Relaxed surfaces of Sr2RuO4 (I4/mmm)

Miller indices refer to the conventional cell with roughly a = 3.9 Å, c = 12.7 Å. A slab's termination, or an adsorbate's site, needn't be the most stable one. Unless it was free, the lattice is the bulk crystal's, which may come from another functional.

A (001) slab with O added as an adsorbate (17 O, 4 Ru and 8 Sr atoms, net moment 3.7 μB), relaxed in RPBE with the first 18 atoms held:
29
Lattice="3.923 3.923 0 -3.923 3.923 0 0 0 26.1241" pbc="T T F"
O 0 0 6.457
O 0 3.923 6.457
Sr -1.961 1.961 6.681
Sr 1.961 1.961 6.681
Ru 0 0 8.538
O 0 1.961 8.537
O -1.961 3.923 8.537
Ru 0 3.923 8.538
O 1.961 3.923 8.537
O 0 5.884 8.537
Sr -1.961 1.961 10.482
Sr 1.961 1.961 10.482
O 0 0 10.667
O 0 3.923 10.667
O -1.961 1.961 12.957
O 1.961 1.961 12.957
Sr 0 0 13.142
Sr 0 3.923 13.142
O -0.013 2.31 15.038
Ru -1.972 5.869 15.047
O -2.312 3.911 15.104
O 2.319 3.902 15.106
Ru 1.974 5.869 15.104
O 0.008 5.525 15.165
O -1.871 1.949 17.113
Sr -0.025 3.907 17.097
Sr -0.012 7.757 17.09
O 1.645 1.951 17.16
O -1.167 5.838 18.182

A (001) slab with O added as an adsorbate (17 O, 4 Ru and 8 Sr atoms, net moment 2.3 μB), relaxed in RPBE with the first 18 atoms held:
29
Lattice="3.923 3.923 0 -3.923 3.923 0 0 0 26.1241" pbc="T T F"
O 0 0 6.457
O 0 3.923 6.457
Sr -1.961 1.961 6.681
Sr 1.961 1.961 6.681
Ru 0 0 8.538
O 0 1.961 8.537
O -1.961 3.923 8.537
Ru 0 3.923 8.538
O 1.961 3.923 8.537
O 0 5.884 8.537
Sr -1.961 1.961 10.482
Sr 1.961 1.961 10.482
O 0 0 10.667
O 0 3.923 10.667
O -1.961 1.961 12.957
O 1.961 1.961 12.957
Sr 0 0 13.142
Sr 0 3.923 13.142
O -0.003 1.964 14.968
Ru 1.959 1.959 15.036
O -1.959 3.92 14.968
Ru -1.947 1.976 15.097
O 1.945 3.928 15.195
O 0.005 5.868 15.195
Sr 3.921 3.921 16.986
O 1.719 1.719 17.133
O -1.846 2.077 17.109
Sr 0.037 3.96 17.099
O 2.448 2.448 18.208

A (001) slab with Cl added as an adsorbate (1 Cl, 16 O, 4 Ru and 8 Sr atoms, net moment 7.3 μB), relaxed in RPBE with the first 18 atoms held:
29
Lattice="3.923 3.923 0 -3.923 3.923 0 0 0 26.1241" pbc="T T F"
O 0 0 6.457
O 0 3.923 6.457
Sr -1.961 1.961 6.681
Sr 1.961 1.961 6.681
Ru 0 0 8.538
O 0 1.961 8.537
O -1.961 3.923 8.537
Ru 0 3.923 8.538
O 1.961 3.923 8.537
O 0 5.884 8.537
Sr -1.961 1.961 10.482
Sr 1.961 1.961 10.482
O 0 0 10.667
O 0 3.923 10.667
O -1.961 1.961 12.957
O 1.961 1.961 12.957
Sr 0 0 13.142
Sr 0 3.923 13.142
O -1.639 3.923 14.906
O -0.045 1.571 15.081
Ru 1.927 1.93 15.079
Ru 1.927 5.916 15.079
O -0.045 6.275 15.081
O 1.527 3.923 15.212
O -1.989 2.174 16.989
O -1.989 5.672 16.989
Sr -0.026 3.923 17.249
Sr 3.782 3.923 17.204
Cl 1.895 3.923 19.402

A (001) slab (16 O, 4 Ru and 8 Sr atoms, net moment 6.2 μB), relaxed in RPBE with the first 18 atoms held:
28
Lattice="3.923 3.923 0 -3.923 3.923 0 0 0 26.1241" pbc="T T F"
O 0 0 6.457
O 0 3.923 6.457
Sr -1.961 1.961 6.681
Sr 1.961 1.961 6.681
Ru 0 0 8.538
O 0 1.961 8.537
O -1.961 3.923 8.537
Ru 0 3.923 8.538
O 1.961 3.923 8.537
O 0 5.884 8.537
Sr -1.961 1.961 10.482
Sr 1.961 1.961 10.482
O 0 0 10.667
O 0 3.923 10.667
O -1.961 1.961 12.957
O 1.961 1.961 12.957
Sr 0 0 13.142
Sr 0 3.923 13.142
O 0 1.608 15.102
Ru -1.961 1.962 15.091
Ru 1.961 1.961 15.091
O -1.607 3.923 15.102
O 1.608 3.923 15.103
O 0 6.238 15.102
Sr 0 0 17.005
Sr -0.001 3.923 17.005
O -1.961 1.962 17.168
O -1.961 5.884 17.168
